Relaxed surfaces of W2N3 (P63/mmc)

Miller indices refer to the conventional cell with roughly a = 2.9 Å, c = 15.8 Å. A slab's termination, or an adsorbate's site, needn't be the most stable one. Unless it was free, the lattice is the bulk crystal's, which may come from another functional.

A (0001) slab with C added as an adsorbate (1 C, 18 N and 12 W atoms), relaxed in r2SCAN+rVV10 with the first 21 atoms held:
31
Lattice="0 5.0037 0 -4.3333 2.5018 0 0 0 27.5792" pbc="T T F"
N -1.444 0.834 6.118
N -2.889 3.336 6.118
N 0 3.336 6.118
W -2.889 1.668 7.226
W 0 1.668 7.226
W -1.444 4.17 7.226
N -1.444 0.834 8.687
N -2.889 3.336 8.687
N 0 3.336 8.687
W -2.889 1.668 10.145
W 0 1.668 10.145
W -1.444 4.17 10.145
N -1.444 0.834 11.254
N -2.889 3.336 11.254
N 0 3.336 11.254
N -2.889 1.668 13.825
N 0 1.668 13.825
N -1.444 4.17 13.825
W -1.444 0.834 14.934
W -2.889 3.336 14.934
W 0 3.336 14.934
N -0.054 1.699 16.456
N -1.39 4.201 16.456
N -2.889 6.609 16.456
W -2.889 3.336 17.675
W -1.444 0.834 17.943
W 0 3.336 17.943
N -2.889 1.892 19.153
N -4.139 4.058 19.153
N -1.639 4.058 19.153
C -2.889 3.336 19.729

A (0001) slab (18 N and 12 W atoms), relaxed in r2SCAN+rVV10 with the first 21 atoms held:
30
Lattice="0 5.0037 0 -4.3333 2.5018 0 0 0 27.5792" pbc="T T F"
N -1.444 0.834 6.118
N -2.889 3.336 6.118
N 0 3.336 6.118
W -2.889 1.668 7.226
W 0 1.668 7.226
W -1.444 4.17 7.226
N -1.444 0.834 8.687
N -2.889 3.336 8.687
N 0 3.336 8.687
W -2.889 1.668 10.145
W 0 1.668 10.145
W -1.444 4.17 10.145
N -1.444 0.834 11.254
N -2.889 3.336 11.254
N 0 3.336 11.254
N -2.889 1.668 13.825
N 0 1.668 13.825
N -1.444 4.17 13.825
W -1.444 0.834 14.934
W -2.889 3.336 14.934
W 0 3.336 14.934
N -0.074 1.711 16.309
N -1.37 4.212 16.309
N -2.889 6.586 16.309
W -1.444 0.834 17.776
W 0 3.336 17.776
N -0.146 1.752 19.042
W -2.889 3.336 18.976
N -1.299 4.254 19.042
N -2.889 6.503 19.042

A (0001) slab with O added as an adsorbate (42 N, 1 O and 28 W atoms), relaxed in RPBE with the first 35 atoms held:
71
Lattice="-1.4444 7.5055 0 -7.2222 2.5018 0 0 0 27.6205" pbc="T T F"
N -2.889 1.668 5.437
N -7.222 4.17 5.437
N -4.333 4.17 5.437
N -1.444 4.17 5.437
N -5.778 6.672 5.437
N -2.889 6.672 5.437
N -7.222 9.173 5.437
W -1.444 0.834 6.569
W -5.778 3.336 6.569
W -2.889 3.336 6.569
W -7.222 5.838 6.569
W -4.333 5.838 6.569
W -1.444 5.838 6.569
W -5.778 8.339 6.569
N -2.889 1.668 8.046
N -7.222 4.17 8.046
N -4.333 4.17 8.046
N -1.444 4.17 8.046
N -5.778 6.672 8.046
N -2.889 6.672 8.046
N -7.222 9.173 8.046
W -1.444 0.834 9.523
W -5.778 3.336 9.523
W -2.889 3.336 9.523
W -7.222 5.838 9.523
W -4.333 5.838 9.523
W -1.444 5.838 9.523
W -5.778 8.339 9.523
N -2.889 1.668 10.656
N -7.222 4.17 10.656
N -4.333 4.17 10.656
N -1.444 4.17 10.656
N -5.778 6.672 10.656
N -2.889 6.672 10.656
N -7.222 9.173 10.656
N -1.41 0.842 14.641
N -2.864 3.338 14.605
N -5.802 3.361 14.641
N -7.232 5.804 14.641
N -4.344 5.815 14.605
N -1.459 5.858 14.605
N -5.778 8.339 14.586
W -2.885 1.651 15.728
W -4.33 4.136 15.71
W -1.417 4.189 15.71
W -5.794 6.677 15.728
W -2.919 6.686 15.71
W -7.21 9.185 15.728
W -7.222 4.17 15.947
N -1.539 0.771 17.181
N -5.676 3.285 17.181
N -2.851 3.33 17.236
N -4.357 5.808 17.236
N -1.458 5.873 17.236
N -7.229 5.951 17.181
N -5.778 8.339 17.193
W -2.871 1.629 18.649
W -5.82 6.675 18.649
W -7.198 9.208 18.649
W -4.29 4.116 18.675
W -1.42 4.234 18.675
W -2.957 6.661 18.675
N -5.778 8.339 19.733
N -2.82 3.307 19.791
N -4.393 5.792 19.791
N -1.454 5.912 19.791
N -1.528 0.781 19.917
N -5.69 3.29 19.917
N -7.227 5.936 19.917
W -7.222 4.17 20.615
O -7.222 4.17 22.338

A (0001) slab with H added as an adsorbate (1 H, 42 N and 28 W atoms), relaxed in RPBE with the first 35 atoms held:
71
Lattice="-1.4444 7.5055 0 -7.2222 2.5018 0 0 0 27.6205" pbc="T T F"
N -2.889 1.668 5.437
N -7.222 4.17 5.437
N -4.333 4.17 5.437
N -1.444 4.17 5.437
N -5.778 6.672 5.437
N -2.889 6.672 5.437
N -7.222 9.173 5.437
W -1.444 0.834 6.569
W -5.778 3.336 6.569
W -2.889 3.336 6.569
W -7.222 5.838 6.569
W -4.333 5.838 6.569
W -1.444 5.838 6.569
W -5.778 8.339 6.569
N -2.889 1.668 8.046
N -7.222 4.17 8.046
N -4.333 4.17 8.046
N -1.444 4.17 8.046
N -5.778 6.672 8.046
N -2.889 6.672 8.046
N -7.222 9.173 8.046
W -1.444 0.834 9.523
W -5.778 3.336 9.523
W -2.889 3.336 9.523
W -7.222 5.838 9.523
W -4.333 5.838 9.523
W -1.444 5.838 9.523
W -5.778 8.339 9.523
N -2.889 1.668 10.656
N -7.222 4.17 10.656
N -4.333 4.17 10.656
N -1.444 4.17 10.656
N -5.778 6.672 10.656
N -2.889 6.672 10.656
N -7.222 9.173 10.656
N -1.371 0.855 14.768
N -5.708 3.354 14.774
N -2.828 3.351 14.755
N -7.146 5.849 14.755
N -4.263 5.85 14.767
N -1.373 5.865 14.755
N -5.714 8.36 14.768
W -2.82 1.681 15.913
W -7.156 4.19 15.889
W -4.259 4.189 15.889
W -1.375 4.187 15.871
W -5.704 6.691 15.912
W -2.823 6.692 15.912
W -7.153 9.186 15.889
N -1.38 0.852 17.38
N -5.708 3.353 17.438
N -2.811 3.357 17.368
N -1.376 5.846 17.368
N -7.16 5.861 17.368
N -4.261 5.86 17.38
N -5.706 8.352 17.381
W -7.176 4.194 18.814
W -4.246 4.204 18.815
W -1.375 4.187 18.804
W -7.147 9.168 18.815
W -2.811 1.704 18.884
W -5.728 6.686 18.883
W -2.807 6.673 18.882
N -1.382 0.838 19.995
N -5.709 3.354 20.044
N -2.826 3.356 19.98
N -7.153 5.848 19.979
N -4.271 5.869 19.995
N -1.369 5.859 19.979
N -5.692 8.356 19.995
H -5.71 3.356 21.065

A (0001) slab (42 N and 28 W atoms), relaxed in RPBE with the first 35 atoms held:
70
Lattice="-1.4444 7.5055 0 -7.2222 2.5018 0 0 0 27.6205" pbc="T T F"
N -2.889 1.668 5.437
N -7.222 4.17 5.437
N -4.333 4.17 5.437
N -1.444 4.17 5.437
N -5.778 6.672 5.437
N -2.889 6.672 5.437
N -7.222 9.173 5.437
W -1.444 0.834 6.569
W -5.778 3.336 6.569
W -2.889 3.336 6.569
W -7.222 5.838 6.569
W -4.333 5.838 6.569
W -1.444 5.838 6.569
W -5.778 8.339 6.569
N -2.889 1.668 8.046
N -7.222 4.17 8.046
N -4.333 4.17 8.046
N -1.444 4.17 8.046
N -5.778 6.672 8.046
N -2.889 6.672 8.046
N -7.222 9.173 8.046
W -1.444 0.834 9.523
W -5.778 3.336 9.523
W -2.889 3.336 9.523
W -7.222 5.838 9.523
W -4.333 5.838 9.523
W -1.444 5.838 9.523
W -5.778 8.339 9.523
N -2.889 1.668 10.656
N -7.222 4.17 10.656
N -4.333 4.17 10.656
N -1.444 4.17 10.656
N -5.778 6.672 10.656
N -2.889 6.672 10.656
N -7.222 9.173 10.656
N -1.347 0.974 14.739
N -5.681 3.476 14.737
N -2.791 3.477 14.74
N -7.125 5.979 14.741
N -4.236 5.978 14.739
N -1.348 5.978 14.74
N -5.681 8.48 14.739
W -2.792 1.809 15.871
W -7.124 4.311 15.872
W -4.236 4.309 15.871
W -1.347 4.31 15.876
W -5.681 6.812 15.872
W -2.792 6.812 15.869
W -7.126 9.314 15.871
N -1.347 0.975 17.349
N -5.68 3.476 17.345
N -2.792 3.475 17.348
N -7.124 5.978 17.349
N -4.236 5.978 17.349
N -1.348 5.979 17.348
N -5.681 8.479 17.348
W -2.793 1.806 18.822
W -7.125 4.31 18.825
W -4.235 4.31 18.823
W -1.347 4.31 18.832
W -5.678 6.811 18.824
W -2.792 6.813 18.82
W -7.126 9.314 18.823
N -1.346 0.976 19.956
N -5.68 3.476 19.955
N -2.791 3.476 19.958
N -7.125 5.978 19.959
N -4.235 5.976 19.956
N -1.346 5.976 19.958
N -5.683 8.479 19.956

A (0001) slab with Cl added as an adsorbate (1 Cl, 42 N and 28 W atoms), relaxed in RPBE with the first 35 atoms held:
71
Lattice="-1.4444 7.5055 0 -7.2222 2.5018 0 0 0 27.6205" pbc="T T F"
N -2.889 1.668 5.437
N -7.222 4.17 5.437
N -4.333 4.17 5.437
N -1.444 4.17 5.437
N -5.778 6.672 5.437
N -2.889 6.672 5.437
N -7.222 9.173 5.437
W -1.444 0.834 6.569
W -5.778 3.336 6.569
W -2.889 3.336 6.569
W -7.222 5.838 6.569
W -4.333 5.838 6.569
W -1.444 5.838 6.569
W -5.778 8.339 6.569
N -2.889 1.668 8.046
N -7.222 4.17 8.046
N -4.333 4.17 8.046
N -1.444 4.17 8.046
N -5.778 6.672 8.046
N -2.889 6.672 8.046
N -7.222 9.173 8.046
W -1.444 0.834 9.523
W -5.778 3.336 9.523
W -2.889 3.336 9.523
W -7.222 5.838 9.523
W -4.333 5.838 9.523
W -1.444 5.838 9.523
W -5.778 8.339 9.523
N -2.889 1.668 10.656
N -7.222 4.17 10.656
N -4.333 4.17 10.656
N -1.444 4.17 10.656
N -5.778 6.672 10.656
N -2.889 6.672 10.656
N -7.222 9.173 10.656
N -1.476 0.884 14.74
N -5.813 3.381 14.749
N -2.935 3.379 14.725
N -7.251 5.875 14.724
N -4.367 5.876 14.74
N -1.477 5.893 14.724
N -5.82 8.385 14.74
W -1.48 4.215 15.833
W -2.925 1.707 15.887
W -7.262 4.217 15.858
W -4.364 4.218 15.858
W -5.808 6.719 15.886
W -2.929 6.72 15.886
W -7.257 9.213 15.858
N -2.916 3.385 17.334
N -7.265 5.888 17.335
N -1.48 5.874 17.335
N -1.484 0.879 17.35
N -5.813 3.381 17.417
N -4.366 5.887 17.352
N -5.81 8.381 17.35
W -7.28 4.22 18.784
W -4.353 4.233 18.784
W -1.479 4.215 18.764
W -7.25 9.196 18.784
W -2.917 1.738 18.862
W -5.838 6.709 18.862
W -2.905 6.699 18.862
N -2.926 3.389 19.945
N -7.262 5.877 19.945
N -1.472 5.881 19.945
N -1.497 0.863 19.965
N -4.373 5.907 19.964
N -5.79 8.376 19.965
N -5.812 3.381 20.063
Cl -5.811 3.381 21.78
